Relaxed point defects in TiO3Tl2 (Pnma)

Each is one defect in a periodic cell, named by the atoms that it adds and removes. Nearby atoms may have rearranged, and its site needn't be the most stable one. Unless it was free, the lattice is the bulk crystal's, which may come from another functional.

Tl in place of one O atom (O35Ti12Tl25, charge -1), loosely relaxed in r2SCAN:
72
Lattice="0 0 -9.7431 0 -11.3826 0 -12.5593 0 0" pbc="T T T"
Ti -11.418 -10.423 -9.607
O -11.797 -4.723 -9.561
O -11.823 -8.551 -9.533
Ti -11.296 -6.633 -9.491
Ti -11.288 -2.824 -9.529
O -11.85 -0.919 -9.473
O -2.5 -0.941 -8.841
O -2.456 -8.601 -8.715
O -2.393 -4.683 -8.684
Tl -4.978 -8.577 -8.373
Tl -4.903 -4.764 -8.37
Tl -5.02 -0.977 -8.369
O -10.428 -2.827 -7.954
O -10.454 -6.627 -7.926
Tl -8.51 -10.579 -7.545
Tl -8.124 -6.645 -7.528
Tl -8.089 -2.921 -7.51
Tl -1.919 -10.511 -7.128
Tl -1.831 -6.683 -7.084
Tl -1.865 -2.774 -7.141
O -4.281 -10.475 -6.86
O -4.297 -6.7 -6.884
O -4.266 -2.852 -6.872
Tl -11.473 -10 -6.572
Tl -11.407 -4.474 -6.275
O -8.704 -8.58 -5.927
O -8.731 -4.689 -5.847
Tl -11.134 -1.446 -5.763
O -8.658 -1.126 -5.801
Tl -10.958 -7.332 -5.449
O -5.595 -4.778 -5.333
Ti -5.061 -10.465 -5.203
O -5.568 -8.57 -5.243
Ti -5.074 -6.666 -5.24
Ti -5.03 -2.902 -5.209
O -5.532 -1 -5.22
O -6.969 -10.481 -4.588
Ti -7.493 -8.586 -4.611
O -6.984 -6.672 -4.561
Ti -7.493 -4.77 -4.572
Ti -7.42 -1.016 -4.527
O -6.882 -2.901 -4.405
O -3.845 -10.445 -3.895
O -3.839 -6.635 -3.939
O -3.788 -2.936 -3.929
Tl -1.27 -10.389 -3.472
Tl -1.351 -6.645 -3.483
Tl -1.271 -2.904 -3.497
O -8.275 -8.601 -2.965
O -8.278 -4.791 -2.923
O -8.162 -0.95 -2.857
Tl -10.704 -4.736 -2.771
Tl -10.708 -8.664 -2.58
Tl -10.566 -0.85 -2.621
Tl -4.431 -8.533 -2.292
Tl -4.393 -4.771 -2.28
Tl -4.353 -0.995 -2.287
O -1.96 -1.016 -2.025
O -2.045 -8.427 -1.917
O -1.989 -4.786 -1.921
Tl -7.491 -10.411 -1.386
Tl -7.663 -6.69 -1.439
Tl -7.598 -2.908 -1.399
O -10.137 -6.662 -1.134
O -10.103 -2.776 -1.13
O -9.895 -10.453 -0.799
O -0.764 -10.426 -0.425
Ti -1.229 -0.961 -0.358
Ti -1.246 -8.517 -0.292
Ti -1.198 -4.736 -0.281
O -0.708 -2.835 -0.318
O -0.737 -6.636 -0.178

Tl in place of one O atom (O35Ti12Tl25, charge -3), loosely relaxed in r2SCAN:
72
Lattice="0 0 -9.7431 0 -11.3826 0 -12.5593 0 0" pbc="T T T"
O -11.863 -8.591 -9.382
Ti -11.388 -6.668 -9.328
Ti -11.436 -2.898 -9.288
O -11.974 -4.785 -9.237
O -12.028 -1.024 -9.124
Ti -11.57 -10.499 -8.98
O -2.468 -8.578 -8.873
O -2.517 -4.794 -8.814
O -2.55 -0.994 -8.808
Tl -5.036 -4.74 -8.571
Tl -5.046 -8.684 -8.466
Tl -5.076 -0.919 -8.381
O -10.726 -6.709 -7.636
O -10.641 -2.93 -7.645
Tl -8.211 -2.815 -7.612
Tl -7.937 -10.312 -7.51
Tl -8.282 -6.768 -7.502
O -11.064 -10.4 -7.277
Tl -2.014 -6.715 -7.175
Tl -1.959 -2.869 -7.164
Tl -1.914 -10.467 -7.139
O -4.448 -6.685 -7.067
O -4.36 -2.858 -6.968
O -4.294 -10.446 -6.81
Tl -11.258 -4.78 -6.141
O -8.701 -0.869 -6.06
Tl -11.142 -1.078 -5.977
Tl -11.291 -8.453 -5.861
O -8.815 -4.78 -5.949
O -8.87 -8.562 -5.693
Ti -5.037 -6.644 -5.344
Ti -5.066 -2.848 -5.288
O -5.521 -4.748 -5.202
O -5.543 -0.949 -5.159
Ti -5.048 -10.445 -5.133
O -5.505 -8.546 -5.107
O -6.996 -6.633 -4.886
O -7.025 -2.866 -4.885
Ti -7.518 -4.755 -4.698
Ti -7.549 -0.969 -4.681
Ti -7.468 -8.513 -4.56
O -6.977 -10.449 -4.421
O -3.629 -6.569 -4.236
O -3.776 -2.866 -4.035
O -3.773 -10.454 -3.884
Tl -1.293 -10.534 -3.529
Tl -1.139 -6.639 -3.533
Tl -1.235 -2.871 -3.506
O -8.487 -1.278 -3.222
O -8.214 -4.814 -3.043
O -7.987 -8.238 -2.871
Tl -10.568 -4.74 -2.561
Tl -10.813 -0.996 -2.492
Tl -4.379 -4.749 -2.449
Tl -10.401 -8.708 -2.343
Tl -4.221 -8.258 -2.283
Tl -4.402 -1.066 -2.248
O -1.829 -8.598 -2.075
O -1.957 -4.787 -2.008
O -2.002 -1.005 -1.989
Tl -6.629 -10.11 -1.51
Tl -7.52 -6.416 -1.289
Tl -7.657 -2.362 -1.184
O -10.068 -6.573 -0.779
O -10.203 -2.924 -0.821
Tl -9.105 -10.921 -0.387
Ti -1.175 -8.597 -0.371
O -0.701 -6.68 -0.371
O -0.739 -2.893 -0.36
O -0.732 -10.506 -0.348
Ti -1.245 -4.79 -0.331
Ti -1.27 -0.996 -0.31

Tl in place of one O atom (O35Ti12Tl25, charge +2, atomic moments summing to 0.5 μB), loosely relaxed in r2SCAN:
72
Lattice="0 0 -9.7431 0 -11.3826 0 -12.5593 0 0" pbc="T T T"
Ti -11.477 -10.339 -9.537
Ti -11.343 -6.643 -9.344
Ti -11.352 -2.795 -9.302
O -11.846 -4.722 -9.242
O -11.867 -0.818 -9.216
O -11.926 -8.549 -9.138
O -2.501 -8.533 -8.894
O -2.458 -0.834 -8.869
O -2.416 -4.717 -8.773
Tl -5.037 -8.523 -8.382
Tl -4.945 -4.696 -8.427
Tl -4.993 -0.864 -8.37
O -10.553 -6.652 -7.692
Tl -8.174 -2.844 -7.747
Tl -8.371 -10.382 -7.633
O -10.634 -2.75 -7.623
Tl -8.137 -6.556 -7.504
Tl -1.932 -10.361 -7.178
Tl -1.967 -6.676 -7.17
Tl -1.941 -2.744 -7.154
O -4.257 -10.367 -6.866
O -4.309 -6.61 -6.913
O -4.307 -2.788 -6.911
Tl -11.368 -0.515 -6.592
Tl -11.629 -4.876 -6.459
Tl -11.211 -8.501 -6.234
O -8.59 -0.914 -6.003
O -8.687 -8.576 -5.935
O -8.676 -4.598 -5.895
O -5.576 -8.496 -5.269
O -5.554 -4.692 -5.264
O -5.541 -0.886 -5.272
Ti -5.022 -10.375 -5.203
Ti -5.054 -6.594 -5.247
Ti -5.038 -2.793 -5.235
Tl -10.029 -2.759 -4.833
Ti -7.479 -8.504 -4.613
O -6.988 -6.598 -4.608
Ti -7.444 -4.707 -4.591
Ti -7.435 -0.868 -4.625
O -6.923 -10.386 -4.455
O -6.942 -2.782 -4.507
O -3.821 -6.593 -3.958
O -3.779 -2.795 -3.971
O -3.802 -10.373 -3.911
Tl -1.315 -10.38 -3.516
Tl -1.331 -6.567 -3.546
Tl -1.298 -2.827 -3.526
O -8.385 -0.925 -3.058
O -8.275 -8.457 -2.967
O -8.296 -4.692 -2.973
Tl -10.638 -8.432 -2.678
Tl -10.709 -4.776 -2.395
Tl -10.762 -0.838 -2.442
Tl -4.396 -8.468 -2.295
Tl -4.355 -4.687 -2.316
Tl -4.372 -0.909 -2.302
O -2.007 -8.422 -2.027
O -1.954 -4.692 -1.952
O -1.991 -0.976 -2.01
Tl -7.561 -10.395 -1.551
Tl -7.547 -2.766 -1.537
Tl -7.546 -6.592 -1.441
O -10.143 -10.284 -0.929
O -10.103 -6.69 -0.864
O -10.104 -2.775 -0.814
O -0.62 -10.374 -0.635
Ti -1.242 -8.464 -0.389
O -0.63 -6.619 -0.379
Ti -1.216 -0.922 -0.379
Ti -1.185 -4.706 -0.309
O -0.636 -2.787 -0.326

Tl in place of one O atom (O35Ti12Tl25, charge -2, atomic moments summing to 0.5 μB), loosely relaxed in r2SCAN:
72
Lattice="0 0 -9.7431 0 -11.3826 0 -12.5593 0 0" pbc="T T T"
O -11.844 -8.599 -9.415
Ti -11.369 -6.674 -9.35
O -11.916 -4.778 -9.33
Ti -11.418 -2.885 -9.336
O -12.034 -1.013 -9.101
Ti -11.582 -10.491 -8.969
O -2.497 -8.574 -8.863
O -2.492 -4.785 -8.797
O -2.58 -0.988 -8.823
Tl -5.014 -4.739 -8.552
Tl -5.05 -8.645 -8.488
Tl -5.084 -0.892 -8.411
O -10.727 -6.697 -7.65
O -10.62 -2.943 -7.698
Tl -8.201 -2.736 -7.619
Tl -8.287 -6.702 -7.466
Tl -8.225 -10.282 -7.391
O -10.943 -10.344 -7.298
Tl -2.005 -6.705 -7.174
Tl -1.958 -2.86 -7.166
Tl -1.949 -10.46 -7.141
O -4.448 -6.676 -7.05
O -4.369 -2.83 -6.983
O -4.365 -10.408 -6.847
Tl -11.254 -4.754 -6.161
Tl -11.254 -1.09 -6.07
O -8.754 -0.876 -5.954
Tl -11.33 -8.414 -5.851
O -8.807 -4.767 -5.917
O -8.894 -8.495 -5.619
Ti -5.043 -6.627 -5.329
Ti -5.058 -2.837 -5.302
O -5.525 -4.731 -5.221
O -5.54 -0.927 -5.169
Ti -5.052 -10.414 -5.149
O -5.528 -8.523 -5.117
O -7.013 -2.849 -4.853
O -6.989 -6.607 -4.802
Ti -7.513 -4.728 -4.674
Ti -7.509 -0.96 -4.655
O -6.989 -10.418 -4.468
Ti -7.474 -8.475 -4.515
O -3.653 -6.566 -4.197
O -3.756 -2.86 -4.06
O -3.759 -10.429 -3.913
Tl -1.271 -10.502 -3.524
Tl -1.163 -6.643 -3.53
Tl -1.233 -2.878 -3.52
O -8.284 -1.202 -3.079
O -8.205 -4.748 -3.003
O -7.971 -8.285 -2.8
Tl -10.708 -1.06 -2.669
Tl -10.593 -4.812 -2.582
Tl -4.357 -4.759 -2.451
Tl -10.403 -8.811 -2.3
Tl -4.247 -8.299 -2.299
Tl -4.34 -1.07 -2.297
O -1.848 -8.589 -2.056
O -1.945 -4.785 -1.999
O -1.946 -0.997 -2.002
Tl -6.716 -10.22 -1.603
Tl -7.528 -6.435 -1.274
Tl -7.597 -2.676 -1.271
O -10.212 -2.879 -0.907
O -10.037 -6.618 -0.793
Ti -1.194 -8.591 -0.357
Tl -9.122 -11.227 -0.33
O -0.751 -10.498 -0.315
O -0.705 -6.684 -0.331
Ti -1.229 -4.785 -0.326
O -0.737 -2.881 -0.341
Ti -1.274 -0.987 -0.297
